Relaxed point defects in Y3NbO7 (C2221)

Each is one defect in a periodic cell, named by the atoms that it adds and removes. Nearby atoms may have rearranged, and its site needn't be the most stable one. Unless it was free, the lattice is the bulk crystal's, which may come from another functional.

Nb in place of one O atom (Nb7O41Y18, charge +5), loosely relaxed in r2SCAN:
66
Lattice="3.7571 -5.2429 -7.4283 3.7571 5.2429 -7.4283 7.5143 0 7.4283" pbc="T T T"
Y 7.535 -0.019 -11.072
Y 5.754 2.807 -9.354
Y 5.525 -2.4 -9.265
O 7.555 -1.408 -9.274
O 11.257 -0.771 -9.315
O 7.47 1.427 -9.215
O 6.042 -3.908 -7.705
O 9.753 1.3 -7.635
Nb 11.253 0.038 -7.499
O 5.05 1.498 -7.52
Y 7.738 -0.051 -7.4
Nb 4 -0.037 -7.39
Y 3.915 5.166 -7.428
O 5.986 4.002 -7.267
O 9.814 -1.342 -7.208
O 5.451 -1.25 -7.207
O 3.832 -3.954 -5.591
Y 5.799 -2.833 -5.585
Y 9.259 -2.779 -5.58
O 7.577 -1.473 -5.552
O 11.294 0.576 -5.555
O 7.604 1.394 -5.582
Y 9.551 2.465 -5.556
Y 5.651 2.6 -5.595
O 3.781 3.775 -5.561
O 2.441 -1.419 -4.134
O 9.879 -1.36 -3.962
O 5.412 -1.31 -3.975
O 2.351 1.151 -4.035
O 5.995 3.997 -3.942
O 9.016 3.966 -3.935
Y 7.585 -0.024 -3.783
Nb 7.443 -5.201 -3.717
O 12.836 -1.24 -3.745
Nb 4.02 -0.058 -3.724
O 5.271 1.362 -3.684
Nb 11.225 0.032 -3.643
O 6.005 -3.919 -3.472
O 12.756 1.304 -3.467
O 8.932 -3.882 -3.414
O 9.802 1.325 -3.442
O 7.474 -1.343 -1.874
O 3.72 -0.768 -1.924
O 7.523 1.463 -1.881
Y 5.776 2.85 -1.911
Y 9.245 2.817 -1.851
O 11.26 3.865 -1.897
O 11.274 -3.751 -1.841
Y 5.481 -2.496 -1.835
Y 9.483 -2.374 -1.795
O 11.162 -0.726 -1.749
O 8.845 -3.827 -0.272
O 5.195 1.328 -0.348
Y 7.059 0.076 -0.238
Nb 3.707 0.03 -0.035
O 9.114 4.057 0.094
O 5.233 -1.283 0.24
O 9.778 1.13 0.354
O 9.94 -1.405 0.454
O 3.783 0.731 1.83
Y 9.324 -3.14 1.854
O 7.707 -1.422 1.872
Nb 9.263 -0.137 1.888
O 7.577 1.198 1.88
Y 9.369 2.885 1.875
Y 7.03 0.111 3.954

Nb in place of one O atom (Nb7O41Y18, charge +7), loosely relaxed in r2SCAN:
66
Lattice="3.7571 -5.2429 -7.4283 3.7571 5.2429 -7.4283 7.5143 0 7.4283" pbc="T T T"
Y 7.341 -0.005 -11.138
Y 5.877 -2.471 -9.453
O 7.674 1.533 -9.495
Y 5.863 2.817 -9.379
O 7.552 -1.147 -9.315
O 11.359 -0.63 -9.318
O 5.462 1.32 -7.681
O 9.832 1.319 -7.63
Nb 3.885 0.32 -7.518
Nb 11.258 -0.086 -7.408
Y 7.749 0.105 -7.442
O 9.832 -1.372 -7.272
O 5.912 4.202 -7.277
O 5.234 -1.653 -7.151
O 3.875 -3.723 -5.815
Y 9.417 -2.857 -5.605
O 3.841 0.687 -5.628
O 7.502 1.454 -5.628
Y 9.524 2.333 -5.565
O 3.734 3.754 -5.581
O 7.7 -1.346 -5.547
O 11.258 0.563 -5.511
Y 5.563 2.546 -5.534
Y 6.101 -2.677 -5.271
O 2.408 -1.392 -4.035
O 8.723 3.639 -4.026
O 5.872 4.245 -3.961
O 10.053 -1.65 -3.917
O 12.89 -1.327 -3.872
O 5.392 -1.214 -3.882
Nb 7.587 5.155 -3.819
O 9.427 -4.331 -3.748
Nb 3.807 -0.043 -3.726
Y 7.38 0.167 -3.661
Nb 11.207 -0.155 -3.592
O 2.215 1.188 -3.523
O 5.225 1.411 -3.549
O 9.695 1.084 -3.434
O 12.706 1.22 -3.383
O 6.963 -3.519 -3.23
Y 9.032 -2.823 -2.255
Y 9.176 2.782 -1.96
O 11.253 3.807 -1.987
O 7.622 -1.255 -1.89
O 3.791 -0.846 -1.901
Y 5.695 2.894 -1.946
Y 5.612 -2.372 -1.817
O 11.33 -0.905 -1.676
O 7.365 1.495 -1.682
O 11.488 -3.715 -1.454
O 3.891 1.657 -0.808
O 9.905 1.371 -0.335
O 9.188 -3.854 -0.143
Nb 3.811 -0.07 -0.056
Y 7.774 -0.1 -0.02
Y 11.085 4.792 -0.033
Nb 11.12 -2.628 0.055
O 5.442 -1.01 0.191
O 9.006 3.89 0.202
O 9.847 -1.277 0.424
O 7.604 1.319 1.684
O 3.766 0.804 1.757
O 7.495 -1.524 1.919
Y 9.499 2.428 1.906
Y 9.027 -2.946 2.096
Y 7.685 -0.064 3.582

Nb in place of one O atom (Nb7O41Y18, charge -1), loosely relaxed in r2SCAN:
66
Lattice="3.7571 -5.2429 -7.4283 3.7571 5.2429 -7.4283 7.5143 0 7.4283" pbc="T T T"
Y 7.45 0.057 -11.1
O 7.589 -1.398 -9.374
Y 5.534 -2.443 -9.328
O 11.25 -0.762 -9.296
Y 5.771 2.8 -9.35
O 7.487 1.432 -9.221
O 6.055 -3.945 -7.718
O 9.685 1.303 -7.601
O 5.063 1.496 -7.627
Nb 11.192 0.032 -7.457
Y 7.633 -0.076 -7.414
O 5.549 -1.284 -7.341
O 9.689 -1.322 -7.255
O 6.048 3.983 -7.207
Nb 3.9 -0.023 -7.126
O 3.807 -3.883 -5.624
Y 9.259 -2.802 -5.586
Y 5.738 -2.652 -5.597
O 7.57 1.369 -5.568
Y 5.539 2.438 -5.631
O 3.82 3.86 -5.565
O 7.57 -1.437 -5.504
O 11.245 0.65 -5.542
Y 9.557 2.448 -5.5
O 2.339 -1.478 -4.041
O 9.976 -1.371 -4.007
Nb 3.875 -0.031 -4.047
O 6.159 3.899 -4.04
O 9.061 3.973 -3.889
Nb 7.486 -5.216 -3.783
O 5.448 -1.367 -3.83
O 12.92 -1.224 -3.82
Y 7.279 -0.001 -3.737
O 2.082 1.192 -3.712
O 5.316 1.337 -3.628
O 9.005 -3.888 -3.452
Nb 11.269 0 -3.538
O 12.873 1.264 -3.512
O 5.997 -3.995 -3.419
O 9.968 1.405 -3.341
Y 5.798 2.832 -1.971
O 7.503 -1.338 -1.857
O 3.78 -0.788 -1.901
O 7.526 1.463 -1.928
O 11.245 -3.769 -1.754
Y 5.494 -2.462 -1.835
Y 9.525 -2.354 -1.818
O 11.278 -0.786 -1.787
O 11.277 3.891 -1.811
Y 9.281 2.768 -1.697
O 8.744 -3.831 -0.347
O 5.284 1.314 -0.317
Nb 3.782 -0.009 -0.154
Y 7.264 0.079 -0.124
Y 0.323 -0.016 0.017
O 9.567 1.214 0.048
O 8.979 4.025 0.234
O 9.826 -1.444 0.297
O 5.283 -1.28 0.275
Y 9.238 -3.058 1.811
O 3.787 0.777 1.823
O 7.59 -1.485 1.884
Nb 9.389 -0.077 1.87
O 7.477 1.325 1.871
Y 9.489 2.753 1.902
Y 7.197 0.093 3.882

Nb in place of one O atom (Nb7O41Y18, charge -3), loosely relaxed in r2SCAN:
66
Lattice="3.7571 -5.2429 -7.4283 3.7571 5.2429 -7.4283 7.5143 0 7.4283" pbc="T T T"
Y 7.183 0.005 -11.174
Y 5.711 -2.665 -9.531
O 7.597 1.487 -9.442
O 7.526 -1.357 -9.35
Y 5.782 2.764 -9.322
O 11.311 -0.808 -9.234
O 5.563 1.133 -7.644
O 9.633 1.3 -7.552
O 5.85 -3.812 -7.497
Y 7.672 0.065 -7.45
Y 3.883 5.041 -7.369
Nb 3.959 -2.396 -7.309
Nb 11.274 0.025 -7.292
O 5.874 3.941 -7.265
O 9.758 -1.304 -7.226
O 3.757 0.995 -5.699
O 3.75 -3.895 -5.589
Y 9.256 -2.787 -5.594
O 7.489 -1.407 -5.627
O 7.542 1.388 -5.553
Y 5.54 2.416 -5.584
O 11.259 0.72 -5.472
Y 9.519 2.425 -5.514
O 3.787 3.789 -5.469
Y 5.897 -2.824 -5.283
Nb 3.79 -0.198 -4.086
O 6.205 3.921 -4.032
O 2.184 -1.399 -3.91
O 9.746 -1.303 -3.889
O 12.819 -1.298 -3.899
O 9.141 3.927 -3.872
O 5.409 -1.329 -3.753
Y 7.449 0.067 -3.673
O 2.09 1.139 -3.695
Nb 7.617 5.21 -3.661
O 9.238 -4.009 -3.575
O 5.287 1.28 -3.595
O 9.628 1.294 -3.506
O 12.817 1.279 -3.514
Nb 11.217 0.019 -3.359
O 6.448 -3.803 -3.201
Y 9.429 -2.475 -1.969
O 3.685 -0.653 -1.919
Y 5.784 2.818 -1.947
O 11.289 3.822 -1.858
O 7.485 -1.293 -1.822
O 7.472 1.469 -1.838
Y 9.294 2.759 -1.844
O 11.261 -3.861 -1.672
Y 5.513 -2.356 -1.714
O 11.475 -1.219 -1.727
O 8.647 -3.735 -0.326
O 5.027 1.434 -0.338
Nb 11.3 0.206 -0.246
Nb 3.675 0.059 -0.081
O 9.556 1.405 -0.121
Y 7.757 0.036 -0.004
O 9.639 -1.194 0.088
O 5.041 -1.3 0.326
O 9.139 4.117 0.275
O 7.476 -1.391 1.829
O 7.459 1.429 1.796
Y 9.192 -2.746 1.86
O 3.763 0.75 1.894
Y 9.497 2.472 1.865
Y 7.488 -0.004 3.696

Nb in place of one O atom (Nb7O41Y18, charge +2, atomic moments summing to 0.8 μB), loosely relaxed in r2SCAN:
66
Lattice="3.7571 -5.2429 -7.4283 3.7571 5.2429 -7.4283 7.5143 0 7.4283" pbc="T T T"
Y 7.696 -0.06 -11.114
Y 5.551 -2.382 -9.314
O 11.26 -0.756 -9.309
O 7.449 1.424 -9.281
Y 5.74 2.826 -9.307
O 7.621 -1.423 -9.25
O 6.114 -3.861 -7.714
O 9.761 1.324 -7.697
O 5.042 1.488 -7.568
Y 7.645 -0.055 -7.416
Nb 3.875 -0.016 -7.368
Nb 11.203 0.034 -7.449
Y 3.831 5.206 -7.411
O 5.467 -1.235 -7.26
O 9.75 -1.307 -7.238
O 5.956 4.042 -7.227
O 3.84 -3.894 -5.566
Y 5.824 -2.752 -5.581
Y 9.311 -2.841 -5.638
O 11.237 0.737 -5.575
O 7.53 1.422 -5.63
Y 5.537 2.569 -5.632
O 3.702 3.782 -5.587
Y 9.537 2.436 -5.546
O 7.655 -1.445 -5.445
O 10.722 -1.64 -4.445
O 2.398 -1.434 -4.053
O 6.008 3.993 -3.975
O 5.382 -1.297 -3.935
O 9.026 3.907 -3.902
Nb 3.885 0 -3.8
O 2.284 1.348 -3.833
Nb 7.502 -5.225 -3.72
O 13.117 -0.945 -3.657
Y 7.334 0.082 -3.739
O 5.296 1.379 -3.664
Nb 11.241 0.017 -3.608
O 6.064 -3.923 -3.456
O 9.005 -3.892 -3.476
O 9.585 1.031 -3.452
O 12.448 1.513 -3.431
Y 5.458 -2.45 -1.886
O 7.514 -1.389 -1.918
O 3.721 -0.767 -1.897
Y 5.802 2.824 -1.894
O 11.312 -3.799 -1.843
O 11.131 -0.85 -1.823
O 7.502 1.429 -1.808
O 11.212 3.857 -1.831
Y 9.496 -2.482 -1.74
Y 9.278 2.689 -1.698
O 5.268 1.293 -0.283
O 8.986 -3.962 -0.238
Nb 3.723 0.027 -0.078
Y 7.196 -0.049 -0.117
O 5.259 -1.31 0.234
O 9.774 1.307 0.209
O 8.968 3.977 0.164
O 9.756 -1.406 0.311
O 3.782 0.7 1.835
O 7.558 1.193 1.825
Y 9.268 -3.062 1.882
O 7.643 -1.446 1.922
Nb 9.411 -0.048 1.88
Y 9.16 2.952 2.047
Y 7.131 0.019 3.872

Nb in place of one O atom (Nb7O41Y18, charge +4, atomic moments summing to 0.8 μB), loosely relaxed in r2SCAN:
66
Lattice="3.7571 -5.2429 -7.4283 3.7571 5.2429 -7.4283 7.5143 0 7.4283" pbc="T T T"
Y 7.552 -0.017 -11.085
Y 5.756 2.818 -9.353
Y 5.534 -2.39 -9.266
O 7.578 -1.405 -9.297
O 11.26 -0.766 -9.31
O 7.46 1.425 -9.205
O 6.042 -3.922 -7.711
O 9.749 1.296 -7.631
Nb 11.249 0.044 -7.476
O 4.936 1.546 -7.532
Y 7.725 -0.075 -7.406
O 5.508 -1.264 -7.271
Nb 3.981 -0.04 -7.254
O 5.995 3.997 -7.272
O 9.813 -1.352 -7.211
O 3.828 -3.941 -5.596
Y 5.803 -2.808 -5.599
Y 9.266 -2.788 -5.574
O 7.587 -1.477 -5.553
O 7.601 1.385 -5.584
Y 5.651 2.584 -5.612
O 3.786 3.779 -5.564
O 11.297 0.557 -5.539
Y 9.554 2.455 -5.549
O 2.431 -1.407 -4.131
O 2.328 1.153 -4.031
O 6.008 3.987 -3.958
O 9.874 -1.353 -3.946
O 5.467 -1.325 -3.921
O 9.016 3.961 -3.927
O 12.869 -1.222 -3.759
Nb 4.035 -0.056 -3.812
Y 7.606 -0.046 -3.782
Nb 7.449 -5.201 -3.728
O 5.235 1.389 -3.686
Nb 11.24 0.019 -3.567
O 5.992 -3.936 -3.472
O 12.745 1.324 -3.466
O 8.931 -3.879 -3.406
O 9.81 1.324 -3.435
O 7.493 -1.347 -1.859
O 3.754 -0.777 -1.94
O 7.513 1.454 -1.909
Y 5.788 2.856 -1.923
O 11.257 3.868 -1.894
O 11.277 -3.759 -1.837
Y 5.482 -2.49 -1.84
Y 9.511 -2.362 -1.774
Y 9.255 2.791 -1.815
O 11.221 -0.746 -1.731
O 5.203 1.333 -0.352
O 8.837 -3.823 -0.272
Y 7.063 0.082 -0.243
Nb 3.717 0.023 -0.084
Y 0.166 -0.072 0.001
O 9.126 4.068 0.098
O 5.242 -1.282 0.245
O 9.654 1.133 0.301
O 9.93 -1.419 0.456
O 3.787 0.726 1.821
Y 9.311 -3.129 1.859
O 7.68 -1.42 1.852
Nb 9.232 -0.114 1.882
O 7.533 1.218 1.894
Y 9.37 2.887 1.871
Y 7.027 0.105 3.956

Nb in place of one O atom (Nb7O41Y18, charge +6, atomic moments summing to 0.7 μB), loosely relaxed in r2SCAN:
66
Lattice="3.7571 -5.2429 -7.4283 3.7571 5.2429 -7.4283 7.5143 0 7.4283" pbc="T T T"
Y 7.557 -0.023 -11.07
Nb 11.187 0.04 -11.135
Y 5.536 -2.405 -9.262
O 7.551 -1.407 -9.266
O 11.252 -0.776 -9.32
Y 5.753 2.796 -9.344
O 7.469 1.426 -9.217
O 6.04 -3.916 -7.702
O 9.751 1.294 -7.631
Nb 3.986 -0.036 -7.478
Nb 11.255 0.035 -7.517
O 5.045 1.493 -7.537
Y 7.74 -0.048 -7.399
O 5.998 3.988 -7.266
O 9.826 -1.342 -7.2
O 5.416 -1.243 -7.196
O 3.835 -3.967 -5.591
Y 5.79 -2.829 -5.584
Y 9.255 -2.764 -5.574
O 7.569 -1.472 -5.556
O 11.3 0.579 -5.57
O 7.601 1.393 -5.577
Y 9.537 2.464 -5.56
Y 5.647 2.585 -5.587
O 3.787 3.769 -5.569
O 2.482 -1.408 -4.167
O 2.39 1.139 -4.09
O 5.377 -1.299 -3.989
O 9.851 -1.343 -3.949
O 5.989 3.996 -3.945
O 9.006 3.974 -3.944
O 12.83 -1.241 -3.752
Y 7.632 -0.027 -3.781
Nb 11.231 0.04 -3.693
O 5.241 1.37 -3.658
Nb 4.015 -0.063 -3.627
O 5.994 -3.918 -3.475
O 12.739 1.321 -3.471
O 8.92 -3.88 -3.402
O 9.8 1.321 -3.448
O 7.471 -1.342 -1.873
O 3.745 -0.775 -1.89
O 7.526 1.467 -1.882
Y 5.771 2.85 -1.904
Y 9.243 2.827 -1.874
O 11.265 3.868 -1.907
O 11.275 -3.744 -1.846
Y 5.489 -2.511 -1.825
Y 9.474 -2.382 -1.803
O 11.18 -0.731 -1.778
O 5.18 1.328 -0.352
O 8.844 -3.817 -0.266
Y 7.032 0.084 -0.262
Y 0.169 -0.08 -0.006
Nb 3.706 0.034 0.029
O 9.119 4.061 0.079
O 5.236 -1.28 0.252
O 9.811 1.116 0.398
O 9.983 -1.396 0.494
O 3.786 0.758 1.848
Y 9.346 -3.16 1.85
O 7.714 -1.416 1.873
Nb 9.221 -0.15 1.892
O 7.587 1.177 1.88
Y 9.379 2.9 1.863
Y 7.007 0.119 3.97

Nb in place of one O atom (Nb7O41Y18, charge -2, atomic moments summing to 0.9 μB), loosely relaxed in r2SCAN:
66
Lattice="3.7571 -5.2429 -7.4283 3.7571 5.2429 -7.4283 7.5143 0 7.4283" pbc="T T T"
Y 7.18 0.015 -11.17
Y 5.72 -2.66 -9.536
O 7.602 1.489 -9.437
O 7.52 -1.347 -9.343
Y 5.794 2.769 -9.334
O 11.317 -0.783 -9.236
O 5.548 1.112 -7.658
O 9.667 1.313 -7.567
O 5.839 -3.828 -7.495
Y 7.695 0.077 -7.463
Nb 3.904 -2.453 -7.35
Y 3.899 5.022 -7.376
Nb 11.286 0.027 -7.293
O 5.891 3.928 -7.265
O 9.771 -1.294 -7.226
O 7.479 -1.413 -5.66
O 3.765 0.97 -5.69
O 3.719 -3.842 -5.598
Y 9.26 -2.777 -5.6
O 7.536 1.383 -5.557
Y 5.538 2.41 -5.587
O 11.247 0.706 -5.469
Y 9.501 2.429 -5.514
O 3.789 3.799 -5.47
Y 5.907 -2.838 -5.3
O 2.279 -1.429 -3.951
Nb 3.799 -0.123 -4.014
O 6.201 3.923 -4.035
O 9.719 -1.3 -3.894
O 12.814 -1.297 -3.898
O 9.129 3.925 -3.873
O 5.403 -1.316 -3.784
Y 7.465 0.064 -3.673
O 2.072 1.135 -3.685
Nb 7.607 5.203 -3.663
O 9.235 -4.011 -3.581
O 5.278 1.311 -3.564
O 9.631 1.294 -3.507
O 12.804 1.277 -3.501
Nb 11.205 0.009 -3.358
O 6.441 -3.797 -3.221
Y 9.408 -2.484 -1.991
O 3.687 -0.638 -1.903
Y 5.792 2.834 -1.934
O 11.301 3.823 -1.871
O 7.494 -1.295 -1.811
O 7.476 1.472 -1.831
Y 9.295 2.76 -1.845
O 11.266 -3.855 -1.667
Y 5.517 -2.349 -1.734
O 11.454 -1.229 -1.727
O 8.708 -3.741 -0.289
Nb 11.291 0.203 -0.27
O 5.014 1.438 -0.341
Nb 3.686 0.057 -0.062
O 9.574 1.395 -0.121
Y 7.764 0.037 0.007
O 9.669 -1.209 0.158
O 5.042 -1.299 0.324
O 9.132 4.105 0.27
O 7.463 1.432 1.793
Y 9.121 -2.794 1.89
O 7.466 -1.388 1.85
O 3.77 0.749 1.889
Y 9.498 2.471 1.864
Y 7.46 0.007 3.689

Nb in place of one Y atom (Nb7O42Y17, charge +2), loosely relaxed in r2SCAN:
66
Lattice="3.7571 -5.2429 -7.4283 3.7571 5.2429 -7.4283 7.5143 0 7.4283" pbc="T T T"
Y 7.278 -0.136 -11.248
Nb 11.226 0.024 -11.085
O 7.716 1.689 -9.38
Y 5.753 2.806 -9.369
O 7.484 -1.29 -9.262
O 11.256 -0.835 -9.282
Y 5.47 -2.392 -9.231
O 5.283 1.225 -7.768
O 9.779 1.424 -7.789
O 5.982 -3.961 -7.676
Nb 3.769 -0.004 -7.446
Y 7.741 0.018 -7.406
Nb 11.324 -0.018 -7.437
O 5.979 3.936 -7.258
O 9.685 -1.206 -7.218
O 4.973 -1.458 -7.046
O 3.783 -3.934 -5.565
Y 9.246 -2.762 -5.609
O 7.443 -1.44 -5.63
O 3.784 0.739 -5.571
O 11.222 0.769 -5.607
O 7.556 1.374 -5.569
Y 5.526 2.438 -5.627
O 3.729 3.744 -5.628
Y 9.539 2.468 -5.54
Y 5.73 -2.801 -5.45
O 2.466 -1.364 -4.056
O 9.739 -1.25 -3.978
O 5.963 4.039 -4.003
O 12.777 -1.34 -3.942
O 9.005 3.958 -3.921
O 5.373 -1.404 -3.69
Nb 3.759 0.023 -3.704
Y 7.323 -0.026 -3.718
Nb 11.242 0.015 -3.73
O 9.068 -3.941 -3.565
O 5.372 1.266 -3.567
O 12.856 1.251 -3.529
O 9.965 1.408 -3.398
O 2.469 1.343 -3.313
O 6.327 -3.761 -3.127
O 11.265 -3.771 -1.892
Y 9.508 -2.456 -1.909
O 11.279 -0.746 -1.876
O 7.515 1.396 -1.864
Y 5.749 2.796 -1.911
O 11.277 3.877 -1.871
O 7.332 -1.489 -1.799
O 3.842 -0.812 -1.842
Y 9.251 2.782 -1.807
Nb 5.475 -2.357 -1.735
O 8.974 -3.959 -0.309
O 5.127 1.351 -0.28
O 9.741 1.294 -0.177
Y 0.193 0.003 -0.04
Y 7.696 -0.02 0.026
Nb 3.712 0.06 0.002
O 5.224 -1.402 0.115
O 9.657 -1.285 0.134
O 8.864 3.872 0.319
Y 9.288 -2.801 1.784
O 7.485 1.362 1.849
O 7.523 -1.448 1.889
O 3.682 0.721 1.873
Y 9.511 2.386 1.897
Y 7.214 0 3.705

Nb in place of one Y atom (Nb7O42Y17, charge +1, atomic moments summing to 0.9 μB), loosely relaxed in r2SCAN:
66
Lattice="3.7571 -5.2429 -7.4283 3.7571 5.2429 -7.4283 7.5143 0 7.4283" pbc="T T T"
Y 7.28 -0.14 -11.238
O 7.714 1.615 -9.355
Y 5.756 2.775 -9.356
O 7.485 -1.33 -9.259
O 11.279 -0.815 -9.298
Y 5.45 -2.396 -9.22
O 9.778 1.387 -7.788
O 5.259 1.23 -7.743
O 5.944 -3.919 -7.631
Nb 11.336 -0.011 -7.465
Y 7.774 0.03 -7.43
O 5.997 3.951 -7.267
O 9.691 -1.223 -7.228
O 4.929 -1.466 -7.034
Y 9.238 -2.772 -5.604
O 7.443 -1.427 -5.644
O 11.219 0.762 -5.606
O 7.561 1.381 -5.573
Y 5.529 2.447 -5.642
Y 9.551 2.482 -5.569
O 3.732 3.741 -5.62
O 3.774 -3.936 -5.541
Y 5.729 -2.795 -5.455
O 3.773 0.729 -5.533
O 2.439 -1.357 -4.005
O 9.72 -1.23 -3.97
O 5.975 4.021 -3.993
O 12.776 -1.327 -3.943
O 9.015 3.97 -3.945
Nb 7.49 -5.213 -3.738
O 5.387 -1.406 -3.691
Y 7.308 -0.048 -3.737
Nb 11.24 0.017 -3.728
Nb 3.712 0.073 -3.592
O 9.085 -3.934 -3.548
O 12.868 1.245 -3.526
O 5.334 1.274 -3.542
O 2.268 1.322 -3.402
O 10.008 1.446 -3.399
O 6.32 -3.775 -3.157
Y 9.503 -2.433 -1.894
O 3.863 -0.966 -1.853
O 11.273 -0.736 -1.865
O 7.534 1.397 -1.913
Y 5.78 2.801 -1.891
O 11.285 3.883 -1.857
O 11.245 -3.765 -1.844
Nb 5.488 -2.388 -1.773
O 7.354 -1.507 -1.835
Y 9.26 2.795 -1.81
O 8.964 -3.935 -0.29
O 5.283 1.299 -0.227
O 9.727 1.31 -0.175
Nb 3.735 0.097 -0.121
O 5.335 -1.409 0.047
Y 0.224 0.008 -0.021
Y 7.583 -0.017 0.018
Nb 11.252 0.001 0.029
O 9.623 -1.263 0.14
O 8.866 3.875 0.319
Y 9.293 -2.777 1.811
O 3.687 0.757 1.85
O 7.526 -1.435 1.903
O 7.475 1.368 1.855
Y 9.499 2.374 1.893
Y 7.274 0.029 3.724
